Relaxed structures from a DFT study of H on O's site in a stack of amorphous Al2O3 between Mo(110) electrodes

They can include metastable forms and reference structures, such as a clean host or a free molecule. Learned potentials proposed many of the starting structures, and made any amorphous part.

A periodic cell (Al66HMo80O98), relaxed in r2SCAN:
245
Lattice="10.3305 0 0 -0.961 10.8722 0 0.2817 -0.5914 27.2371" pbc="T T T"
Mo 1.251 0.726 0.038
Mo 8.731 4.19 0.039
Mo 3.193 8.205 0.022
Mo 8.929 1.417 0.073
Mo 3.633 2.81 0.086
Mo 6.093 4.959 0.107
Mo 0.817 6.148 0.064
Mo 8.538 6.855 0.071
Mo 5.459 10.55 0.056
Mo 7.016 8.639 2.145
Mo 7.764 0.491 2.204
Mo 5.093 1.17 2.196
Mo 2.475 1.816 2.175
Mo -0.145 2.502 2.208
Mo 7.511 3.166 2.22
Mo 4.874 3.884 2.185
Mo 2.249 4.527 2.194
Mo -0.365 5.166 2.204
Mo 7.288 5.936 2.218
Mo 4.619 6.591 2.215
Mo 1.984 7.223 2.194
Mo -0.644 7.917 2.207
Mo 4.365 9.323 2.166
Mo 1.755 9.96 2.163
Mo -0.871 10.643 2.214
Mo 3.91 0.133 4.417
Mo 1.283 0.771 4.441
Mo 8.956 1.468 4.442
Mo 6.313 2.17 4.427
Mo 3.67 2.834 4.433
Mo 1.04 3.487 4.411
Mo 8.723 4.193 4.439
Mo 6.077 4.874 4.434
Mo 3.438 5.542 4.429
Mo 0.804 6.227 4.408
Mo 8.479 6.918 4.397
Mo 5.82 7.612 4.43
Mo 3.195 8.286 4.43
Mo 0.565 8.942 4.434
Mo 8.234 9.633 4.439
Mo 5.596 10.323 4.419
Mo 2.245 4.554 6.649
Mo -0.393 5.173 6.625
Mo 7.26 5.881 6.618
Mo 4.656 6.606 6.646
Mo -0.625 7.926 6.645
Mo 7.026 8.646 6.64
Mo 7.761 0.469 6.67
Mo 5.139 1.115 6.653
Mo 2.483 1.825 6.69
Mo -0.155 2.493 6.66
Mo 7.543 3.188 6.682
Mo 4.902 3.848 6.702
Mo 1.984 7.239 6.668
Mo 4.372 9.3 6.652
Mo 1.755 9.951 6.686
Mo 9.442 10.662 6.656
Mo 3.382 5.469 8.74
Mo 8.509 6.847 8.678
Mo 5.751 7.603 8.744
Mo 3.904 0.108 8.836
Mo 9.096 1.523 8.824
Mo 3.715 2.785 8.813
Mo 0.499 8.988 8.805
Mo 1.353 0.73 8.911
Mo 0.98 3.631 8.886
Mo 8.726 4.216 8.857
Mo 6.069 4.816 8.943
Mo 0.724 6.266 8.924
Mo 3.175 8.141 8.879
Mo 5.649 10.389 8.916
Mo 6.303 2.19 8.965
Mo 8.249 9.633 8.966
H 6.961 6.463 9.7
O 2.71 4.053 10.234
O 9.805 3.074 10.272
O 1.354 7.706 10.408
O 4.392 7.741 10.739
O 4.004 -0.203 11.025
O 1.185 1.03 11.037
Al 7.819 0.499 11.059
Al 5.024 1.443 11.15
O 5.605 4.977 11.123
Al 8.34 7.788 11.056
Al 9.484 10.453 11.148
Al 4.45 9.513 11.156
Al 6.911 3.826 11.564
Al 5.381 6.598 11.628
O 3.485 1.99 11.896
O 8.011 2.176 11.878
Al 2.603 3.466 11.89
Al 2.561 0.37 11.976
O 8.497 4.686 12.071
O 6.97 7.285 12.054
Al 0.82 8.023 12.087
Al 9.58 3.212 12.162
O 0.507 9.735 12.161
O 9.078 -0.13 12.31
O 9.54 7.304 12.375
O 0.965 3.657 12.536
O 5.914 1.002 12.733
O 4.043 9.395 12.928
O 6.269 3.491 13.288
Al 8.949 5.848 13.319
O 4.907 6.883 13.335
O 3.264 4.174 13.389
O 1.852 7.587 13.515
Al 7.393 2.094 13.607
O 3.017 0.236 13.738
Al 4.822 0.136 13.809
Al 6.608 7.387 13.814
Al 3.604 7.976 13.823
O 9.027 2.92 13.983
Al 7.918 10.355 14.008
Al 4.788 3.727 14.242
Al 1.582 4.326 14.185
O 0.113 5.568 14.242
O 6.994 8.95 14.281
O 7.623 6.106 14.499
O 7.765 0.719 14.71
O 10.447 -0.295 14.904
Al 1.138 6.796 15.029
Al 1.906 -0.116 15.068
O 4.606 2.236 15.159
O 1.017 3.122 15.282
O 5.181 5.096 15.333
O 4.402 10.435 15.342
O 2.373 5.587 15.358
O 3.812 7.857 15.574
Al 9.558 3.28 15.681
O 1.678 9.348 15.865
Al 3.919 6.122 16.023
Al 6.936 -0.088 16.128
Al 6.824 5.346 16.127
O 7.895 3.835 16.239
O 2.079 1.148 16.271
Al 9.884 -0.026 16.603
Al 3.753 1.642 16.557
O 0.437 7.089 16.647
Al 3.524 9.455 16.623
O 7.469 9.904 16.701
O 9.764 1.748 16.888
O 6.729 6.894 17.011
Al 1.369 2.707 17.081
O 0.203 4.162 17.236
O 6.799 1.246 17.303
Al 0.852 8.672 17.373
O 4.254 0.285 17.534
O 5.203 9.53 17.541
Al 6.978 2.971 17.633
Al 6.725 8.519 17.62
O -0.268 10.026 17.591
O 3.141 2.907 17.693
O 6.004 4.409 17.695
O 4.018 6.199 17.725
Al 0.397 5.74 17.898
O 2.608 8.674 18.078
Al 5.712 0.322 18.63
Al 9.515 1.931 18.682
O 8.27 3.163 18.911
Al 5.293 5.542 18.857
O 1.73 6.199 18.983
Al 3.246 7.197 18.982
O 0.842 2.345 19.082
O 9.369 0.271 19.191
O 9.532 5.949 19.17
O 0.353 8.433 19.18
O 5.546 2.159 19.257
Al 3.964 2.952 19.266
O 7.342 8.553 19.302
Al -0.559 9.949 19.44
Al 2.19 9.652 19.635
Al 8.38 4.77 19.689
O 4.932 7.171 19.741
O 3.968 4.612 19.846
O 3.747 10.3 19.935
O 1.876 -0.062 20.04
O 6.921 0.283 20.048
O 6.713 5.309 20.065
Al 0.793 7.032 20.298
Al 7.389 10.126 20.365
Al 1.568 1.617 20.518
Al 6.443 7.604 20.621
O 2.346 8.164 20.587
O 3.236 2.131 20.692
Al 6.506 1.873 20.885
O 9.029 9.83 21.15
O 9.102 4.585 21.349
Al 3.223 5.037 21.418
Al 4.73 10.079 21.386
O 8.107 2.033 21.495
O 6.272 9.165 21.456
O 5.643 3.306 21.625
O -0.357 7.462 21.625
O 1.907 6.137 21.671
Al 6.173 4.992 21.929
O 0.566 2.043 21.971
O 7.279 6.624 21.988
Al 9.339 2.986 22.119
O 4.605 5.862 22.145
O 5.406 0.857 22.156
Al 8.989 6.153 22.162
Al 4.196 2.434 22.251
Al 2.627 7.725 22.361
O 3.892 8.969 22.503
O 2.937 3.746 22.583
Al -0.469 9.071 22.583
O 1.367 -0.282 23.436
O 1.214 8.307 23.497
O 8.388 8.877 23.649
Al 0.672 1.32 23.666
O 9.256 3.494 23.805
O 6.154 4.728 23.776
O 8.928 6.15 23.906
O 4.377 2.178 24.022
Al 4.769 5.983 23.961
O 5.839 7.414 24.034
O 5.749 10.234 23.991
Al 5.487 0.714 24.071
O 9.286 0.949 24.067
O 3.313 7.14 24.075
Al 7.587 7.319 24.147
Al 4.604 8.783 24.201
Al 2.369 3.937 24.277
Al 7.479 10.281 24.252
O 1.161 5.295 24.455
O 6.714 1.963 24.724
O 1.473 2.485 24.722
Al 1.503 9.816 24.713
O 3.305 10.253 24.701
Al 5.468 3.421 24.865
O 3.895 4.664 24.921
Al 9.74 4.874 24.914
Al 1.662 7.019 24.882
Al 8.458 2.357 24.978
O 7.744 7.432 25.953
O 4.919 8.471 26.034
O 7.507 10.153 26.011
Mo 4.146 -0.361 27.097
Mo 1.271 2.806 27.071
Mo 3.748 4.99 27.135
Mo 6.556 1.701 27.172
Mo 6.089 7.039 27.208
Mo 0.863 8.383 27.156
Mo 8.591 8.942 27.234

A periodic cell (Al66HMo80O98), relaxed in r2SCAN:
245
Lattice="10.3305 0 0 -0.961 10.8722 0 0.2817 -0.5914 27.2371" pbc="T T T"
Mo 1.243 0.774 0.024
Mo 8.721 4.229 0.024
Mo 3.184 8.253 0.007
Mo 5.448 10.588 0.039
Mo 8.917 1.458 0.062
Mo 3.627 2.862 0.071
Mo 6.082 5.004 0.09
Mo 0.805 6.195 0.052
Mo 8.53 6.898 0.059
Mo 7.003 8.687 2.127
Mo 1.744 10.006 2.143
Mo 7.748 0.539 2.184
Mo 5.08 1.219 2.173
Mo 2.459 1.859 2.159
Mo -0.161 2.55 2.192
Mo 7.497 3.215 2.205
Mo 4.86 3.931 2.166
Mo 2.235 4.572 2.176
Mo -0.379 5.213 2.192
Mo 7.274 5.981 2.2
Mo 4.606 6.637 2.198
Mo 1.97 7.269 2.182
Mo -0.656 7.962 2.194
Mo 4.348 9.369 2.15
Mo -0.885 10.688 2.195
Mo 3.891 0.184 4.403
Mo 1.267 0.821 4.41
Mo 8.942 1.521 4.421
Mo 6.291 2.223 4.406
Mo 3.653 2.883 4.414
Mo 1.023 3.535 4.395
Mo 8.702 4.25 4.423
Mo 6.061 4.926 4.418
Mo 3.422 5.591 4.417
Mo 0.79 6.277 4.393
Mo 8.463 6.973 4.38
Mo 5.803 7.662 4.407
Mo 3.178 8.335 4.412
Mo 0.55 8.991 4.422
Mo 8.215 9.685 4.412
Mo 5.576 10.375 4.393
Mo 7.725 0.539 6.632
Mo 5.116 1.169 6.634
Mo -0.169 2.543 6.625
Mo 2.234 4.607 6.628
Mo 9.911 5.236 6.613
Mo 7.235 5.962 6.602
Mo 4.638 6.664 6.621
Mo -0.646 7.986 6.625
Mo 7.01 8.703 6.61
Mo 4.352 9.358 6.622
Mo 9.429 10.707 6.637
Mo 2.464 1.872 6.674
Mo 7.517 3.245 6.66
Mo 4.885 3.897 6.689
Mo 1.967 7.291 6.659
Mo 1.74 10 6.667
Mo 3.371 5.495 8.74
Mo 8.473 6.93 8.717
Mo 5.72 7.681 8.725
Mo 3.879 0.156 8.819
Mo 9.069 1.555 8.774
Mo 3.688 2.819 8.803
Mo 0.993 3.684 8.828
Mo 8.698 4.297 8.793
Mo 0.446 9.034 8.816
Mo 8.203 9.719 8.836
Mo 1.332 0.765 8.914
Mo 6.036 4.889 8.887
Mo 0.709 6.324 8.893
Mo 3.142 8.173 8.866
Mo 5.627 10.432 8.893
Mo 6.29 2.244 8.981
H 6.896 6.623 9.715
O 9.783 3.112 10.165
O 2.674 4.064 10.249
O 1.443 7.784 10.334
O 4.471 7.746 10.724
O 4.014 -0.211 11.018
Al 7.868 0.456 11.031
O 1.138 1.002 11.069
Al 5.034 1.421 11.143
O 5.521 4.966 11.054
Al 4.461 9.506 11.146
Al -0.799 10.337 11.113
Al 8.625 6.433 11.254
Al 6.728 3.705 11.433
Al 5.456 6.589 11.606
O 3.478 1.97 11.879
Al 9.618 3.184 11.926
Al 2.567 3.429 11.889
Al 2.556 0.34 11.969
O 8.186 2.07 12.005
O 8.489 4.679 12.053
O 7.122 6.971 12.082
Al 0.875 7.953 12.054
O 0.544 9.675 12.143
O 8.12 10.533 12.221
O 9.796 7.039 12.368
O 0.907 3.564 12.553
O 5.924 0.996 12.761
O 4.047 9.374 12.919
O 6.235 3.482 13.232
O 4.98 6.87 13.314
O 3.196 4.093 13.423
O 1.904 7.517 13.515
Al 7.346 2.062 13.616
O 3.016 0.22 13.736
Al 4.821 0.106 13.815
Al 8.752 5.028 13.828
Al 6.731 7.244 13.79
Al 3.654 7.933 13.813
Al 7.954 10.24 13.947
O 8.798 3.248 14.188
Al 4.751 3.683 14.234
Al 1.524 4.219 14.248
O 7.076 8.815 14.278
O 0.051 5.404 14.39
O 7.844 0.669 14.673
O 7.527 5.934 14.709
O 9.493 10.54 14.893
Al 1.083 6.725 14.976
Al 1.914 -0.139 15.074
O 4.635 2.173 15.138
O 0.93 3.007 15.326
O 4.445 10.384 15.33
O 5.107 5.02 15.371
O 2.32 5.519 15.373
O 3.827 7.81 15.567
Al 9.521 3.258 15.906
O 1.706 9.342 15.869
Al 3.849 6.079 16.024
Al 6.973 -0.139 16.114
O 2.106 1.116 16.288
Al 6.7 5.221 16.281
O 7.861 3.814 16.481
Al 9.863 -0.085 16.592
Al 3.779 1.61 16.559
O 0.443 7.071 16.626
Al 3.533 9.413 16.611
O 7.468 9.799 16.701
O 9.714 1.683 16.932
Al 1.398 2.644 17.13
O 6.835 1.172 17.311
O 0.217 4.119 17.289
O 6.598 6.721 17.304
Al 0.861 8.653 17.361
O 4.289 0.254 17.525
O 5.202 9.473 17.555
O -0.261 10.01 17.581
O 3.171 2.886 17.685
O 3.972 6.198 17.718
Al 6.696 8.453 17.685
Al 6.889 2.874 17.81
O 5.84 4.275 17.751
Al 0.405 5.731 17.894
O 2.609 8.659 18.08
Al 5.74 0.253 18.625
Al 9.509 1.884 18.723
Al 5.361 5.654 18.774
O 8.261 3.11 19.015
O 1.721 6.185 18.995
Al 3.237 7.181 18.995
O 0.859 2.296 19.053
O 9.528 5.938 19.149
O 9.375 0.228 19.208
O 5.618 2.144 19.23
Al 4.056 3.029 19.223
O 0.35 8.414 19.171
O 7.364 8.529 19.333
Al -0.538 9.936 19.444
Al 2.212 9.647 19.625
Al 8.389 4.769 19.691
O 4.93 7.218 19.729
O 4.001 4.667 19.839
O 3.767 10.286 19.935
O 1.902 -0.067 20.03
O 6.735 5.367 20.037
O 6.944 0.251 20.056
Al 0.797 7.033 20.304
Al 7.416 10.094 20.395
Al 1.63 1.622 20.496
O 3.295 2.16 20.635
Al 6.449 7.577 20.637
O 2.342 8.166 20.587
Al 6.554 1.844 20.901
O 9.063 9.816 21.161
O 9.097 4.571 21.35
Al 3.244 5.054 21.398
Al 4.754 10.068 21.386
O 8.143 1.964 21.548
O 6.289 9.142 21.477
O 5.693 3.306 21.589
O -0.354 7.443 21.629
O 1.921 6.142 21.674
O 0.606 2.049 21.946
Al 6.184 4.997 21.919
O 7.289 6.609 22.009
O 5.424 0.86 22.138
Al 9.363 2.971 22.115
O 4.624 5.878 22.137
Al 4.227 2.449 22.217
Al 8.998 6.136 22.175
Al 2.634 7.728 22.36
O 3.897 8.974 22.498
O 2.964 3.752 22.555
Al -0.445 9.061 22.593
O 1.388 -0.276 23.432
O 1.218 8.312 23.488
O 8.4 8.887 23.648
Al 0.698 1.327 23.651
O 9.279 3.504 23.793
O 6.155 4.726 23.765
O 8.936 6.158 23.918
O 4.397 2.189 23.989
Al 4.778 5.99 23.955
O 5.844 7.422 24.032
O 5.761 10.245 23.971
Al 5.5 0.725 24.057
O 9.314 0.962 24.064
O 3.319 7.149 24.069
Al 7.592 7.33 24.138
Al 2.38 3.951 24.246
Al 4.614 8.795 24.192
Al 7.493 10.298 24.239
O 1.171 5.307 24.438
O 6.729 1.972 24.713
O 1.49 2.5 24.703
Al 1.518 9.83 24.712
O 3.317 10.271 24.688
Al 5.473 3.425 24.855
O 3.897 4.672 24.909
Al 9.756 4.88 24.914
Al 1.669 7.031 24.877
Al 8.474 2.372 24.964
O 7.74 7.47 25.943
O 4.922 8.497 26.021
O 7.497 10.193 26
Mo 4.136 -0.317 27.087
Mo 1.258 2.851 27.064
Mo 3.732 5.029 27.123
Mo 0.856 8.424 27.14
Mo 6.545 1.744 27.153
Mo 6.08 7.077 27.195
Mo 8.582 8.983 27.222

A periodic cell (Al66HMo80O98), relaxed in r2SCAN:
245
Lattice="10.3305 0 0 -0.961 10.8722 0 0.2817 -0.5914 27.2371" pbc="T T T"
Mo 1.244 0.767 0.025
Mo 8.722 4.222 0.024
Mo 3.186 8.246 0.008
Mo 5.448 10.582 0.04
Mo 8.916 1.452 0.062
Mo 3.63 2.852 0.072
Mo 6.082 4.998 0.092
Mo 0.807 6.189 0.052
Mo 8.528 6.892 0.06
Mo 7.001 8.678 2.128
Mo 1.744 9.998 2.144
Mo 7.749 0.53 2.183
Mo 5.081 1.211 2.177
Mo 2.459 1.851 2.159
Mo -0.161 2.541 2.192
Mo 7.495 3.207 2.204
Mo 4.857 3.923 2.166
Mo 2.234 4.564 2.177
Mo -0.38 5.205 2.191
Mo 7.274 5.971 2.201
Mo 4.604 6.628 2.202
Mo 1.968 7.261 2.183
Mo -0.656 7.954 2.194
Mo 4.348 9.361 2.151
Mo -0.887 10.68 2.195
Mo 3.892 0.173 4.407
Mo 1.268 0.811 4.412
Mo 8.941 1.513 4.422
Mo 6.293 2.211 4.403
Mo 3.651 2.874 4.415
Mo 1.023 3.528 4.395
Mo 8.704 4.241 4.42
Mo 6.061 4.914 4.419
Mo 3.421 5.584 4.416
Mo 0.791 6.271 4.393
Mo 8.46 6.964 4.379
Mo 5.803 7.651 4.405
Mo 3.178 8.325 4.417
Mo 0.549 8.983 4.421
Mo 8.215 9.677 4.412
Mo 5.578 10.363 4.396
Mo 7.731 0.527 6.634
Mo 5.115 1.156 6.632
Mo -0.167 2.535 6.624
Mo 2.229 4.601 6.627
Mo 9.903 5.23 6.612
Mo 7.228 5.953 6.593
Mo 4.639 6.655 6.624
Mo 9.678 7.979 6.621
Mo 7.013 8.692 6.615
Mo 4.361 9.34 6.631
Mo 9.43 10.698 6.636
Mo 2.463 1.86 6.675
Mo 7.517 3.234 6.665
Mo 4.874 3.887 6.679
Mo 1.966 7.283 6.66
Mo 1.742 9.989 6.669
Mo 3.362 5.487 8.744
Mo 8.459 6.965 8.731
Mo 5.736 7.661 8.735
Mo 3.882 0.142 8.82
Mo 9.073 1.545 8.772
Mo 3.695 2.811 8.801
Mo 0.988 3.696 8.83
Mo 8.705 4.264 8.769
Mo 0.448 9.028 8.817
Mo 1.331 0.757 8.91
Mo 6.014 4.9 8.875
Mo 0.693 6.322 8.893
Mo 3.136 8.162 8.873
Mo 8.196 9.685 8.856
Mo 5.625 10.431 8.895
Mo 6.28 2.233 8.978
H 7.639 5.614 9.75
O 9.787 3.101 10.166
O 2.683 4.046 10.246
O 1.441 7.785 10.347
O 4.481 7.737 10.719
O 4.013 -0.212 11.023
Al 7.862 0.478 11.029
O 1.153 1.013 11.059
Al 5.029 1.417 11.141
O 5.532 4.964 11.054
Al 4.464 9.501 11.139
Al -0.801 10.36 11.113
Al 8.627 6.528 11.276
Al 6.722 3.688 11.435
Al 5.443 6.578 11.618
O 3.483 1.97 11.892
Al 9.61 3.218 11.924
Al 2.566 3.426 11.889
Al 2.559 0.346 11.972
O 8.16 2.115 11.992
O 8.499 4.724 12.036
O 7.1 7.006 12.071
Al 0.874 7.974 12.065
O 0.539 9.693 12.147
O 8.122 10.578 12.225
O 9.778 7.095 12.424
O 0.906 3.576 12.549
O 5.93 1 12.76
O 4.055 9.372 12.915
O 6.231 3.492 13.236
O 4.974 6.868 13.323
O 3.195 4.102 13.42
O 1.907 7.529 13.518
Al 7.343 2.079 13.62
O 3.023 0.218 13.739
Al 4.828 0.103 13.808
Al 8.757 5.054 13.815
Al 6.724 7.264 13.788
Al 3.653 7.939 13.817
Al 7.955 10.26 13.946
O 8.801 3.269 14.172
Al 4.747 3.692 14.237
Al 1.525 4.23 14.246
O 7.069 8.838 14.268
O 0.055 5.414 14.388
O 7.848 0.69 14.676
O 7.526 5.951 14.698
O 10.455 -0.323 14.893
Al 1.083 6.736 14.977
Al 1.916 -0.134 15.074
O 4.636 2.186 15.144
O 0.931 3.015 15.321
O 4.449 10.39 15.328
O 5.107 5.029 15.373
O 2.321 5.53 15.373
O 3.83 7.819 15.57
Al 9.523 3.27 15.896
O 1.706 9.346 15.87
Al 3.85 6.087 16.027
Al 6.974 -0.129 16.113
O 2.105 1.122 16.287
Al 6.702 5.232 16.276
O 7.86 3.82 16.468
Al 9.865 -0.076 16.592
Al 3.778 1.618 16.559
O 0.442 7.078 16.627
Al 3.535 9.421 16.613
O 7.469 9.809 16.697
O 9.717 1.692 16.929
Al 1.394 2.651 17.127
O 6.836 1.18 17.311
O 0.216 4.127 17.283
O 6.605 6.733 17.294
Al 0.862 8.659 17.362
O 4.289 0.261 17.523
O 5.204 9.482 17.555
O -0.262 10.015 17.582
O 3.167 2.892 17.686
O 5.846 4.287 17.749
O 3.975 6.205 17.721
Al 6.698 8.462 17.684
Al 6.889 2.883 17.805
Al 0.405 5.737 17.894
O 2.61 8.665 18.081
Al 5.739 0.26 18.624
Al 9.508 1.891 18.72
Al 5.358 5.655 18.779
O 8.262 3.118 19.009
O 1.722 6.191 18.993
Al 3.238 7.188 18.997
O 0.857 2.303 19.054
O 9.374 0.234 19.207
O 5.615 2.151 19.228
Al 4.051 3.03 19.226
O 9.53 5.943 19.151
O 0.351 8.42 19.172
O 7.364 8.536 19.332
Al -0.54 9.94 19.444
Al 2.21 9.651 19.627
Al 8.39 4.774 19.692
O 4.931 7.221 19.731
O 4 4.669 19.839
O 3.765 10.291 19.935
O 1.9 -0.062 20.03
O 6.734 5.369 20.039
O 6.942 0.257 20.054
Al 0.796 7.035 20.303
Al 7.415 10.101 20.394
Al 1.626 1.626 20.496
O 3.293 2.162 20.637
Al 6.451 7.583 20.637
O 2.343 8.168 20.587
Al 6.551 1.848 20.9
O 9.062 9.82 21.16
O 9.098 4.574 21.35
Al 3.242 5.055 21.399
Al 4.751 10.071 21.387
O 8.142 1.969 21.543
O 6.289 9.149 21.476
O 5.69 3.308 21.59
O -0.355 7.447 21.628
O 1.919 6.143 21.672
O 0.605 2.051 21.947
Al 6.183 5 21.919
O 7.289 6.613 22.008
O 5.424 0.862 22.139
Al 9.362 2.974 22.115
O 4.622 5.879 22.137
Al 4.226 2.45 22.219
Al 8.999 6.139 22.175
Al 2.633 7.73 22.36
O 3.896 8.975 22.498
O 2.961 3.753 22.556
Al -0.447 9.063 22.593
O 1.387 -0.276 23.431
O 1.217 8.312 23.489
O 8.399 8.886 23.648
Al 0.696 1.327 23.651
O 9.277 3.503 23.793
O 6.154 4.727 23.765
O 8.936 6.157 23.918
O 4.395 2.19 23.99
Al 4.777 5.991 23.956
O 5.843 7.423 24.03
O 5.759 10.245 23.973
Al 5.499 0.725 24.059
O 9.311 0.96 24.063
O 3.318 7.149 24.069
Al 7.591 7.329 24.138
Al 2.379 3.95 24.248
Al 4.613 8.795 24.193
Al 7.491 10.296 24.239
O 1.169 5.306 24.438
O 6.728 1.972 24.712
O 1.489 2.499 24.704
Al 1.516 9.83 24.712
O 3.315 10.269 24.689
Al 5.472 3.426 24.855
O 3.896 4.672 24.909
Al 9.755 4.879 24.915
Al 1.668 7.029 24.877
Al 8.473 2.37 24.965
O 7.739 7.465 25.943
O 4.922 8.491 26.022
O 7.497 10.187 25.999
Mo 4.136 -0.323 27.085
Mo 1.26 2.845 27.063
Mo 3.732 5.024 27.122
Mo 0.856 8.417 27.14
Mo 6.545 1.738 27.154
Mo 6.081 7.069 27.196
Mo 8.582 8.978 27.223
